Relaxed structures from a DFT study of gaseous IrCp(CO)(PF3); name: carbonyl(cyclopentadienyl)(trifluorophosphine)iridium

They can include metastable forms and fragments. An ion may have rearranged or come apart. Learned potentials proposed many of the starting structures.

The neutral form of IrCp(CO)(PF3) (6 C, 3 F, 5 H, 1 Ir, 1 O and 1 P atoms, singlet), relaxed in ωB97X-D3(BJ):
17
pbc="F F F"
Ir 0.095 0.116 -0.522
C -0.432 1.664 1.067
C -1.642 1.026 0.599
C -1.591 -0.351 0.948
C -0.311 -0.58 1.556
C 0.378 0.679 1.68
H -0.194 2.723 0.97
H -2.472 1.529 0.105
H -2.361 -1.097 0.764
H 0.042 -1.534 1.947
H 1.353 0.835 2.139
C 0.13 0.927 -2.192
O 0.138 1.439 -3.221
F 2.733 -1.702 -0.556
P 1.37 -1.417 -1.273
F 0.874 -2.903 -1.272
F 1.889 -1.355 -2.741

The cation of IrCp(CO)(PF3) (6 C, 3 F, 5 H, 1 Ir, 1 O and 1 P atoms, charge +1, doublet), relaxed in ωB97X-D3(BJ):
17
pbc="F F F"
Ir -0.173 -0.1 -0.579
C -1.674 1.008 0.631
C -1.621 -0.326 1.14
C -0.282 -0.578 1.574
C 0.475 0.643 1.42
C -0.384 1.618 0.839
H -2.556 1.502 0.223
H -2.438 -1.048 1.132
H 0.08 -1.501 2.025
H 1.519 0.79 1.698
H -0.109 2.642 0.585
C -0.293 0.752 -2.299
O -0.361 1.296 -3.288
F 2.581 -1.598 -0.043
P 1.542 -1.374 -1.158
F 1.257 -2.824 -1.586
F 2.437 -0.902 -2.316

The anion of IrCp(CO)(PF3) (6 C, 3 F, 5 H, 1 Ir, 1 O and 1 P atoms, charge -1, doublet), relaxed in ωB97X-D3(BJ):
17
pbc="F F F"
Ir 0.209 0.045 -0.689
C -0.637 1.732 1.299
C -1.813 1.072 0.876
C -1.59 -0.335 0.947
C -0.271 -0.541 1.471
C 0.333 0.748 1.648
H -0.466 2.81 1.279
H -2.702 1.551 0.463
H -2.32 -1.116 0.73
H 0.151 -1.496 1.785
H 1.325 0.938 2.058
C 0.164 0.998 -2.272
O 0.245 1.463 -3.341
F 2.914 -1.816 -0.72
P 1.457 -1.506 -1.33
F 1.039 -3.06 -1.365
F 1.963 -1.489 -2.839
